Relaxed crystal structures

Gd2Ru2Al (Cmce), relaxed in r2SCAN:
{"group": "Cmce", "cell": {"a": 5.879, "b": 9.853, "c": 7.025}, "sites": [["Gd", "8f", 0, 0.1593, 0.4123], ["Ru", "8e", 0.25, 0.3977, 0.25], ["Al", "4a", 0, 0, 0]]}

La2Ru2Al (Cmce), relaxed in r2SCAN:
{"group": "Cmce", "cell": {"a": 6.005, "b": 10.692, "c": 6.902}, "sites": [["La", "8f", 0, 0.1576, 0.427], ["Ru", "8e", 0.25, 0.3972, 0.25], ["Al", "4a", 0, 0, 0]]}

Ce2Ru2Al (Cmce), relaxed in r2SCAN:
{"group": "Cmce", "cell": {"a": 5.882, "b": 10.474, "c": 6.647}, "sites": [["Ce", "8f", 0, 0.1583, 0.4292], ["Ru", "8e", 0.25, 0.378, 0.25], ["Al", "4a", 0, 0, 0]]}

Ca2Ru2Al (Cmce), relaxed in r2SCAN:
{"group": "Cmce", "cell": {"a": 5.03, "b": 10.59, "c": 7.927}, "sites": [["Ca", "8f", 0, 0.1569, 0.403], ["Ru", "8e", 0.25, 0.4084, 0.25], ["Al", "4a", 0, 0, 0]]}

Y2Re2Al (Cmce), relaxed in r2SCAN:
{"group": "Cmce", "cell": {"a": 5.102, "b": 10.441, "c": 8.04}, "sites": [["Y", "8f", 0, 0.1513, 0.4041], ["Re", "8e", 0.25, 0.3985, 0.25], ["Al", "4a", 0, 0, 0]]}

Ca2Ni2Al (C2/c), relaxed in r2SCAN:
{"group": "C2/c", "cell": {"a": 9.396, "b": 5.651, "c": 7.49, "beta": 101.74}, "sites": [["Ca", "8f", 0.3507, 0.1301, 0.3523], ["Ni", "8f", 0.1315, 0.1359, 0.0032], ["Al", "4e", 0, 0.1064, 0.25]]}

Y2Ru2Al (C2/c), relaxed in r2SCAN:
{"group": "C2/c", "cell": {"a": 9.961, "b": 5.504, "c": 7.65, "beta": 105.02}, "sites": [["Y", "8f", 0.3551, 0.1466, 0.3559], ["Ru", "8f", 0.1389, 0.1517, 0.0145], ["Al", "4e", 0, 0.1109, 0.25]]}

Y2Os2Al (C2/c), relaxed in r2SCAN:
{"group": "C2/c", "cell": {"a": 9.717, "b": 5.591, "c": 7.868, "beta": 104.13}, "sites": [["Y", "8f", 0.352, 0.1435, 0.3529], ["Os", "8f", 0.1409, 0.1487, 0.0116], ["Al", "4e", 0, 0.1072, 0.25]]}

Lu2Ru2Al (C2/c), relaxed in BEEF-vdW:
{"group": "C2/c", "cell": {"a": 9.988, "b": 5.418, "c": 7.561, "beta": 105.09}, "sites": [["Lu", "8f", 0.355, 0.1458, 0.3549], ["Ru", "8f", 0.1371, 0.1503, 0.0123], ["Al", "4e", 0, 0.1227, 0.25]]}

La2Ru2Al (C2/c), relaxed in r2SCAN:
{"group": "C2/c", "cell": {"a": 10.204, "b": 5.96, "c": 7.844, "beta": 111.03}, "sites": [["La", "8f", 0.3473, 0.137, 0.3399], ["Ru", "8f", 0.1364, 0.1565, 0.0334], ["Al", "4e", 0, 0.0817, 0.25]]}

Th2Ru2Al (C2/c), relaxed in BEEF-vdW:
{"group": "C2/c", "cell": {"a": 10.356, "b": 5.579, "c": 8.015, "beta": 108.93}, "sites": [["Th", "8f", 0.3528, 0.1494, 0.35], ["Ru", "8f", 0.1308, 0.1486, 0.0274], ["Al", "4e", 0, 0.1225, 0.25]]}

Gd2Ru2Al (C2/c), relaxed in r2SCAN:
{"group": "C2/c", "cell": {"a": 9.986, "b": 5.53, "c": 7.709, "beta": 105.63}, "sites": [["Gd", "8f", 0.3548, 0.1466, 0.356], ["Ru", "8f", 0.1383, 0.1519, 0.0171], ["Al", "4e", 0, 0.1077, 0.25]]}

Y2Ru2Al (Cmce), relaxed in r2SCAN:
{"group": "Cmce", "cell": {"a": 5.967, "b": 9.581, "c": 6.998}, "sites": [["Y", "8f", 0, 0.1608, 0.4081], ["Ru", "8e", 0.25, 0.4024, 0.25], ["Al", "4a", 0, 0, 0]]}
